Relaxed structures from a DFT study of CO adsorbed on Mo(110) precovered with 10.7 N per nm²

They can include metastable forms and reference structures, such as a clean host or a free molecule. Learned potentials proposed many of the starting structures, and made any amorphous part.

A slab (Mo64N12), relaxed in rev-vdW-DF2 with the first 32 atoms held:
76
Lattice="10.9074 0 0 -3.6358 10.2836 0 0 0 22.5" pbc="T T F"
Mo 0 0 6
Mo 2.727 0 6
Mo 5.454 0 6
Mo 8.181 0 6
Mo -0.909 2.571 6
Mo 1.818 2.571 6
Mo 4.545 2.571 6
Mo 7.272 2.571 6
Mo -1.818 5.142 6
Mo 0.909 5.142 6
Mo 3.636 5.142 6
Mo 6.363 5.142 6
Mo -2.727 7.713 6
Mo 0 7.713 6
Mo 2.727 7.713 6
Mo 5.454 7.713 6
Mo 0.909 1.285 8.226
Mo 3.636 1.285 8.226
Mo 6.363 1.285 8.226
Mo 9.089 1.285 8.226
Mo 0 3.856 8.226
Mo 2.727 3.856 8.226
Mo 5.454 3.856 8.226
Mo 8.181 3.856 8.226
Mo -0.909 6.427 8.226
Mo 1.818 6.427 8.226
Mo 4.545 6.427 8.226
Mo 7.272 6.427 8.226
Mo -1.818 8.998 8.226
Mo 0.909 8.998 8.226
Mo 3.636 8.998 8.226
Mo 6.363 8.998 8.226
Mo -0.001 0 10.415
Mo 5.453 0 10.421
Mo 1.835 2.622 10.383
Mo 7.286 2.608 10.437
Mo -1.818 5.142 10.431
Mo 6.355 5.128 10.441
Mo 0.916 5.156 10.441
Mo -0.014 7.676 10.435
Mo 5.437 7.662 10.382
Mo 8.182 0.02 10.542
Mo 4.566 2.534 10.503
Mo -0.898 2.571 10.478
Mo 3.636 5.142 10.477
Mo 8.169 7.713 10.479
Mo 2.706 7.751 10.505
Mo -0.913 10.263 10.542
Mo 1.237 1.367 12.488
Mo 6.031 8.918 12.486
Mo 2.759 3.758 12.647
Mo 8.252 3.877 12.642
Mo -0.982 6.408 12.642
Mo 4.51 6.528 12.648
Mo 6.724 1.413 12.704
Mo 0.545 8.872 12.701
N 8.186 0.002 12.781
Mo 0.075 3.914 12.818
Mo 5.496 3.951 12.784
Mo 1.774 6.334 12.785
Mo 7.195 6.37 12.817
N -0.918 10.281 12.783
Mo 4.107 1.397 12.926
Mo 9.603 1.424 12.887
Mo -2.335 8.861 12.89
Mo 3.16 8.889 12.933
N 5.451 0.001 13.536
N 10.905 0.001 13.506
N 6.94 2.947 13.791
N 1.489 4.704 13.843
N 5.78 5.581 13.842
N 0.33 7.338 13.79
N 4.078 2.998 13.91
N 9.637 3.016 13.904
N -2.368 7.268 13.905
N 3.192 7.286 13.914

A slab (Mo64N12), relaxed in rev-vdW-DF2 with the first 32 atoms held:
76
Lattice="10.9074 0 0 -3.6358 10.2836 0 0 0 22.5" pbc="T T F"
Mo 0 0 6
Mo 2.727 0 6
Mo 5.454 0 6
Mo 8.181 0 6
Mo -0.909 2.571 6
Mo 1.818 2.571 6
Mo 4.545 2.571 6
Mo 7.272 2.571 6
Mo -1.818 5.142 6
Mo 0.909 5.142 6
Mo 3.636 5.142 6
Mo 6.363 5.142 6
Mo -2.727 7.713 6
Mo 0 7.713 6
Mo 2.727 7.713 6
Mo 5.454 7.713 6
Mo 0.909 1.285 8.226
Mo 3.636 1.285 8.226
Mo 6.363 1.285 8.226
Mo 9.089 1.285 8.226
Mo 0 3.856 8.226
Mo 2.727 3.856 8.226
Mo 5.454 3.856 8.226
Mo 8.181 3.856 8.226
Mo -0.909 6.427 8.226
Mo 1.818 6.427 8.226
Mo 4.545 6.427 8.226
Mo 7.272 6.427 8.226
Mo -1.818 8.998 8.226
Mo 0.909 8.998 8.226
Mo 3.636 8.998 8.226
Mo 6.363 8.998 8.226
Mo 0.013 0.006 10.416
Mo 5.418 0.009 10.412
Mo 1.872 2.604 10.37
Mo 4.547 2.579 10.431
Mo -1.818 5.149 10.418
Mo 3.631 5.13 10.441
Mo 0.029 7.733 10.401
Mo 2.723 7.71 10.421
Mo 7.243 2.53 10.454
Mo 9.98 2.595 10.534
Mo 0.876 5.149 10.541
Mo 6.389 5.117 10.483
Mo 5.438 7.661 10.459
Mo 4.551 10.246 10.488
Mo -0.918 10.282 10.499
Mo -2.728 7.755 10.583
Mo 0.879 1.68 12.457
Mo 6.356 1.235 12.639
Mo -0.928 6.82 12.624
Mo 2.609 3.889 12.688
Mo 4.521 6.407 12.672
Mo 1.852 6.509 12.679
Mo 3.57 8.958 12.654
Mo 0.899 9.061 12.654
Mo 9.134 0.831 12.79
Mo 3.658 1.386 12.812
N -0.893 2.64 12.767
Mo 8.172 3.523 12.756
Mo 5.36 3.819 12.768
Mo 7.315 5.975 12.817
N -2.699 7.782 12.83
Mo 6.373 8.68 12.759
Mo -1.884 9.6 13.044
Mo -0.077 4.394 13.119
N -0.009 0.119 13.553
N 9.053 5.208 13.589
N 7.638 0.214 13.812
N 6.826 2.782 13.806
N 3.931 2.982 13.834
N 0.486 7.492 13.755
N 4.98 7.975 13.792
N 5.836 5.421 13.855
N -0.326 10.104 13.948
N 1.514 4.941 13.957

A slab (Mo64N12), relaxed in rev-vdW-DF2 with the first 32 atoms held:
76
Lattice="10.9074 0 0 -3.6358 10.2836 0 0 0 22.5" pbc="T T F"
Mo 0 0 6
Mo 2.727 0 6
Mo 5.454 0 6
Mo 8.181 0 6
Mo -0.909 2.571 6
Mo 1.818 2.571 6
Mo 4.545 2.571 6
Mo 7.272 2.571 6
Mo -1.818 5.142 6
Mo 0.909 5.142 6
Mo 3.636 5.142 6
Mo 6.363 5.142 6
Mo -2.727 7.713 6
Mo 0 7.713 6
Mo 2.727 7.713 6
Mo 5.454 7.713 6
Mo 0.909 1.285 8.226
Mo 3.636 1.285 8.226
Mo 6.363 1.285 8.226
Mo 9.089 1.285 8.226
Mo 0 3.856 8.226
Mo 2.727 3.856 8.226
Mo 5.454 3.856 8.226
Mo 8.181 3.856 8.226
Mo -0.909 6.427 8.226
Mo 1.818 6.427 8.226
Mo 4.545 6.427 8.226
Mo 7.272 6.427 8.226
Mo -1.818 8.998 8.226
Mo 0.909 8.998 8.226
Mo 3.636 8.998 8.226
Mo 6.363 8.998 8.226
Mo 0.002 0.014 10.416
Mo 5.461 0.003 10.418
Mo 1.831 2.632 10.37
Mo 7.281 2.606 10.401
Mo -1.798 5.111 10.413
Mo 0.916 5.147 10.431
Mo 3.627 5.133 10.442
Mo 6.361 5.138 10.421
Mo 4.563 2.542 10.54
Mo 10 2.562 10.499
Mo -0.029 7.672 10.454
Mo 2.695 7.73 10.483
Mo 5.411 7.681 10.459
Mo 8.143 7.706 10.488
Mo -0.88 10.274 10.534
Mo 8.22 0.013 10.583
Mo 1.292 1.388 12.458
Mo 6.74 1.398 12.624
Mo -0.954 6.405 12.639
Mo 2.797 3.757 12.687
Mo 5.52 3.916 12.68
Mo 8.244 3.868 12.654
Mo 4.534 6.398 12.672
Mo 7.256 6.352 12.654
N 2.787 0.037 12.767
N 8.237 0.049 12.828
Mo 0.088 3.911 12.811
Mo 1.815 6.326 12.768
Mo -2.262 8.889 12.791
Mo 0.598 8.879 12.756
Mo 3.195 8.888 12.817
Mo 6.06 8.901 12.759
Mo 9.68 1.423 13.042
Mo 4.168 1.393 13.117
N 0.115 0.031 13.554
N 1.892 10.272 13.588
N 6.902 2.955 13.755
N 1.501 4.699 13.835
N -2.344 7.272 13.811
N 0.348 7.362 13.806
N 5.859 7.353 13.792
N 9.635 3.06 13.948
N 3.166 7.309 13.855
N 4.154 3.075 13.957

A slab (Mo64N12), relaxed in rev-vdW-DF2 with the first 32 atoms held:
76
Lattice="10.9074 0 0 -3.6358 10.2836 0 0 0 22.5" pbc="T T F"
Mo 0 0 6
Mo 2.727 0 6
Mo 5.454 0 6
Mo 8.181 0 6
Mo -0.909 2.571 6
Mo 1.818 2.571 6
Mo 4.545 2.571 6
Mo 7.272 2.571 6
Mo -1.818 5.142 6
Mo 0.909 5.142 6
Mo 3.636 5.142 6
Mo 6.363 5.142 6
Mo -2.727 7.713 6
Mo 0 7.713 6
Mo 2.727 7.713 6
Mo 5.454 7.713 6
Mo 0.909 1.285 8.226
Mo 3.636 1.285 8.226
Mo 6.363 1.285 8.226
Mo 9.089 1.285 8.226
Mo 0 3.856 8.226
Mo 2.727 3.856 8.226
Mo 5.454 3.856 8.226
Mo 8.181 3.856 8.226
Mo -0.909 6.427 8.226
Mo 1.818 6.427 8.226
Mo 4.545 6.427 8.226
Mo 7.272 6.427 8.226
Mo -1.818 8.998 8.226
Mo 0.909 8.998 8.226
Mo 3.636 8.998 8.226
Mo 6.363 8.998 8.226
Mo 0 0 10.415
Mo 5.454 0 10.42
Mo 1.835 2.622 10.383
Mo 7.286 2.608 10.434
Mo -1.818 5.142 10.431
Mo 6.355 5.127 10.442
Mo 0.917 5.156 10.442
Mo -0.014 7.675 10.435
Mo 5.436 7.662 10.383
Mo 8.184 0.021 10.542
Mo 4.566 2.533 10.505
Mo -0.897 2.571 10.48
Mo 3.636 5.142 10.476
Mo 8.169 7.712 10.48
Mo 2.705 7.751 10.504
Mo -0.912 10.263 10.542
Mo 1.239 1.366 12.486
Mo 6.033 8.918 12.487
Mo 2.76 3.758 12.646
Mo 8.251 3.875 12.642
Mo -0.979 6.409 12.642
Mo 4.511 6.526 12.646
Mo 6.726 1.41 12.699
Mo 0.546 8.873 12.701
N 2.72 -0.001 12.778
N 8.188 0.002 12.779
Mo 0.076 3.914 12.819
Mo 5.496 3.949 12.785
Mo 1.775 6.335 12.784
Mo 7.195 6.37 12.819
Mo 4.109 1.396 12.934
Mo 9.606 1.423 12.89
Mo -2.333 8.861 12.889
Mo 3.164 8.888 12.931
N 0 0 13.507
N 5.454 0 13.536
N 6.939 2.943 13.79
N 1.491 4.704 13.844
N 5.781 5.58 13.844
N 0.332 7.341 13.79
N 4.078 2.999 13.914
N 9.64 3.017 13.905
N -2.368 7.267 13.904
N 3.194 7.285 13.913

A slab (CMo64N12O), relaxed in rev-vdW-DF2 with the first 32 atoms held:
78
Lattice="10.9074 0 0 -3.6358 10.2836 0 0 0 25" pbc="T T F"
Mo 0 0 6
Mo 2.727 0 6
Mo 5.454 0 6
Mo 8.181 0 6
Mo -0.909 2.571 6
Mo 1.818 2.571 6
Mo 4.545 2.571 6
Mo 7.272 2.571 6
Mo -1.818 5.142 6
Mo 0.909 5.142 6
Mo 3.636 5.142 6
Mo 6.363 5.142 6
Mo -2.727 7.713 6
Mo 0 7.713 6
Mo 2.727 7.713 6
Mo 5.454 7.713 6
Mo 0.909 1.285 8.226
Mo 3.636 1.285 8.226
Mo 6.363 1.285 8.226
Mo 9.089 1.285 8.226
Mo 0 3.856 8.226
Mo 2.727 3.856 8.226
Mo 5.454 3.856 8.226
Mo 8.181 3.856 8.226
Mo -0.909 6.427 8.226
Mo 1.818 6.427 8.226
Mo 4.545 6.427 8.226
Mo 7.272 6.427 8.226
Mo -1.818 8.998 8.226
Mo 0.909 8.998 8.226
Mo 3.636 8.998 8.226
Mo 6.363 8.998 8.226
Mo 8.185 0.04 10.404
Mo 2.745 0.06 10.358
Mo -0.908 2.567 10.429
Mo 1.829 2.58 10.434
Mo 7.267 2.559 10.44
Mo 6.339 5.088 10.429
Mo -2.714 7.725 10.406
Mo 2.727 7.712 10.41
Mo 4.549 2.56 10.477
Mo 0.89 5.097 10.453
Mo 9.061 5.144 10.482
Mo 3.612 5.165 10.476
Mo 0.027 7.69 10.534
Mo 1.828 10.241 10.521
Mo -3.626 10.281 10.484
Mo 5.502 7.726 10.564
Mo -1.421 9.09 12.44
Mo 9.181 1.269 12.637
Mo -0.051 3.814 12.645
Mo 3.989 9.102 12.621
Mo 3.698 1.159 12.678
Mo 5.417 3.887 12.654
Mo 6.936 6.313 12.658
N 0.044 7.716 12.739
Mo 1.006 1.329 12.805
Mo 6.424 1.337 12.773
Mo 2.686 3.745 12.764
Mo 8.136 3.777 12.804
Mo -1.389 6.291 12.842
Mo 1.483 6.29 12.756
Mo 4.123 6.304 12.819
N 5.482 7.768 12.765
Mo 6.947 9.106 12.951
Mo 1.431 9.085 13.084
N -2.601 7.77 13.523
N 2.791 7.67 13.551
N 7.863 0.341 13.762
N 2.417 2.119 13.837
N 6.72 2.964 13.825
N 1.258 4.761 13.809
N 10.566 0.441 13.909
N -1.413 4.686 13.873
N 4.088 4.706 13.85
N 4.988 0.429 13.986
C 6.745 5.75 14.635
O 6.676 5.55 15.764

A slab (CMo64N12O), relaxed in rev-vdW-DF2 with the first 32 atoms held:
78
Lattice="10.9074 0 0 -3.6358 10.2836 0 0 0 25" pbc="T T F"
Mo 0 0 6
Mo 2.727 0 6
Mo 5.454 0 6
Mo 8.181 0 6
Mo -0.909 2.571 6
Mo 1.818 2.571 6
Mo 4.545 2.571 6
Mo 7.272 2.571 6
Mo -1.818 5.142 6
Mo 0.909 5.142 6
Mo 3.636 5.142 6
Mo 6.363 5.142 6
Mo -2.727 7.713 6
Mo 0 7.713 6
Mo 2.727 7.713 6
Mo 5.454 7.713 6
Mo 0.909 1.285 8.226
Mo 3.636 1.285 8.226
Mo 6.363 1.285 8.226
Mo 9.089 1.285 8.226
Mo 0 3.856 8.226
Mo 2.727 3.856 8.226
Mo 5.454 3.856 8.226
Mo 8.181 3.856 8.226
Mo -0.909 6.427 8.226
Mo 1.818 6.427 8.226
Mo 4.545 6.427 8.226
Mo 7.272 6.427 8.226
Mo -1.818 8.998 8.226
Mo 0.909 8.998 8.226
Mo 3.636 8.998 8.226
Mo 6.363 8.998 8.226
Mo 0.001 0.013 10.4
Mo 8.221 0.028 10.449
Mo 1.819 2.597 10.433
Mo 4.54 2.569 10.438
Mo 7.26 2.611 10.435
Mo 0.923 5.136 10.448
Mo 6.361 5.144 10.441
Mo 0.023 7.677 10.436
Mo 2.73 7.719 10.44
Mo 5.455 7.695 10.427
Mo 5.457 0.008 10.502
Mo 9.988 2.584 10.488
Mo -1.814 5.138 10.457
Mo 3.641 5.147 10.483
Mo -2.702 7.708 10.538
Mo -0.96 10.27 10.503
Mo 6.199 9.092 12.51
N 8.371 0.148 12.617
Mo 0.959 1.232 12.571
Mo 2.762 3.786 12.633
Mo 4.513 6.531 12.627
Mo 3.965 1.394 12.712
Mo 6.888 1.432 12.712
Mo 8.295 3.866 12.69
Mo -0.979 6.365 12.678
Mo 0.418 8.852 12.687
Mo 3.336 8.934 12.71
N -1.043 10.252 12.667
Mo 0.06 3.8 12.778
Mo 5.522 3.967 12.836
Mo 1.778 6.325 12.818
Mo 7.205 6.398 12.781
N 5.467 0.017 12.854
Mo -2.335 8.774 13.278
N 4.103 2.924 13.814
N 6.879 2.948 13.842
N 1.474 4.665 13.815
N 5.776 5.631 13.833
N 0.37 7.356 13.813
N 3.16 7.399 13.804
Mo 9.506 1.426 13.89
N -3.595 10.244 13.906
N -2.327 7.072 14.047
N 9.606 3.286 14.123
C 8.847 0.558 15.621
O 8.533 0.155 16.653

A slab (CMo64N12O), relaxed in rev-vdW-DF2 with the first 32 atoms held:
78
Lattice="10.9074 0 0 -3.6358 10.2836 0 0 0 25" pbc="T T F"
Mo 0 0 6
Mo 2.727 0 6
Mo 5.454 0 6
Mo 8.181 0 6
Mo -0.909 2.571 6
Mo 1.818 2.571 6
Mo 4.545 2.571 6
Mo 7.272 2.571 6
Mo -1.818 5.142 6
Mo 0.909 5.142 6
Mo 3.636 5.142 6
Mo 6.363 5.142 6
Mo -2.727 7.713 6
Mo 0 7.713 6
Mo 2.727 7.713 6
Mo 5.454 7.713 6
Mo 0.909 1.285 8.226
Mo 3.636 1.285 8.226
Mo 6.363 1.285 8.226
Mo 9.089 1.285 8.226
Mo 0 3.856 8.226
Mo 2.727 3.856 8.226
Mo 5.454 3.856 8.226
Mo 8.181 3.856 8.226
Mo -0.909 6.427 8.226
Mo 1.818 6.427 8.226
Mo 4.545 6.427 8.226
Mo 7.272 6.427 8.226
Mo -1.818 8.998 8.226
Mo 0.909 8.998 8.226
Mo 3.636 8.998 8.226
Mo 6.363 8.998 8.226
Mo 0.026 0.007 10.408
Mo 5.467 0.018 10.389
Mo 1.844 2.602 10.397
Mo 7.286 2.635 10.372
Mo 0.92 5.148 10.418
Mo 3.649 5.12 10.41
Mo 6.357 5.144 10.442
Mo 9.082 5.157 10.428
Mo 5.433 7.658 10.447
Mo 4.561 2.538 10.508
Mo -0.013 7.68 10.47
Mo 2.691 7.733 10.481
Mo 8.157 7.715 10.499
Mo 8.242 0.011 10.552
Mo -0.875 2.554 10.559
Mo -0.872 10.27 10.572
Mo 1.281 1.334 12.596
Mo 6.727 1.433 12.554
Mo 4.455 6.434 12.637
N 8.313 0.213 12.672
Mo 2.772 3.819 12.664
Mo 8.276 3.841 12.661
Mo 0.055 3.884 12.665
Mo 1.829 6.313 12.67
Mo -0.898 6.36 12.693
Mo 6.037 8.912 12.691
Mo 3.256 8.974 12.742
Mo 5.476 3.939 12.786
Mo 7.235 6.308 12.833
Mo 0.625 8.808 12.79
N -0.847 10.26 12.79
Mo -2.239 8.806 12.857
Mo 4.196 1.37 12.998
Mo 9.728 1.393 13.276
N 1.93 10.236 13.509
N -3.536 10.169 13.631
N 1.408 2.868 13.746
N 6.933 2.898 13.759
N 0.409 7.268 13.847
N 4.675 8.046 13.753
N 4.118 2.954 13.943
N 5.836 5.541 13.857
N -2.308 7.201 13.885
N 9.616 3.123 13.978
C 2.542 5.755 14.5
O 2.805 5.567 15.611

A slab (Mo64N12), relaxed in rev-vdW-DF2 with the first 32 atoms held:
76
Lattice="10.9074 0 0 -3.6358 10.2836 0 0 0 25" pbc="T T F"
Mo 0 0 6
Mo 2.727 0 6
Mo 5.454 0 6
Mo 8.181 0 6
Mo -0.909 2.571 6
Mo 1.818 2.571 6
Mo 4.545 2.571 6
Mo 7.272 2.571 6
Mo -1.818 5.142 6
Mo 0.909 5.142 6
Mo 3.636 5.142 6
Mo 6.363 5.142 6
Mo -2.727 7.713 6
Mo 0 7.713 6
Mo 2.727 7.713 6
Mo 5.454 7.713 6
Mo 0.909 1.285 8.226
Mo 3.636 1.285 8.226
Mo 6.363 1.285 8.226
Mo 9.089 1.285 8.226
Mo 0 3.856 8.226
Mo 2.727 3.856 8.226
Mo 5.454 3.856 8.226
Mo 8.181 3.856 8.226
Mo -0.909 6.427 8.226
Mo 1.818 6.427 8.226
Mo 4.545 6.427 8.226
Mo 7.272 6.427 8.226
Mo -1.818 8.998 8.226
Mo 0.909 8.998 8.226
Mo 3.636 8.998 8.226
Mo 6.363 8.998 8.226
Mo 8.194 0.036 10.431
Mo 2.744 0.05 10.379
Mo -0.909 2.571 10.431
Mo 1.826 2.585 10.441
Mo 7.264 2.555 10.443
Mo 0.893 5.105 10.441
Mo 6.345 5.091 10.386
Mo -2.727 7.713 10.415
Mo 2.728 7.713 10.42
Mo 0.013 0 10.48
Mo 4.545 2.568 10.476
Mo 9.078 5.14 10.477
Mo 3.613 5.179 10.497
Mo 0.002 7.693 10.542
Mo 5.461 7.736 10.542
Mo 1.839 10.245 10.51
Mo 6.949 6.347 12.492
Mo -1.479 9.081 12.483
Mo 3.675 1.181 12.649
Mo 9.165 1.301 12.642
Mo -0.067 3.833 12.644
Mo 5.426 3.949 12.643
Mo 1.461 6.3 12.717
Mo 4.004 9.121 12.688
Mo 0.99 1.342 12.819
Mo 6.409 1.375 12.788
Mo 2.688 3.76 12.778
Mo 8.109 3.799 12.819
N 0.002 7.715 12.776
N 5.47 7.718 12.791
Mo -1.414 6.289 12.878
Mo 4.084 6.313 12.906
Mo 6.889 9.134 12.897
Mo 1.395 9.105 12.959
N -2.714 7.711 13.505
N 2.741 7.706 13.537
N 7.852 0.371 13.786
N 2.405 2.132 13.841
N 6.695 3.008 13.845
N 1.244 4.766 13.795
N 4.988 0.428 13.926
N 10.552 0.446 13.906
N -1.454 4.699 13.902
N 4.104 4.713 13.899
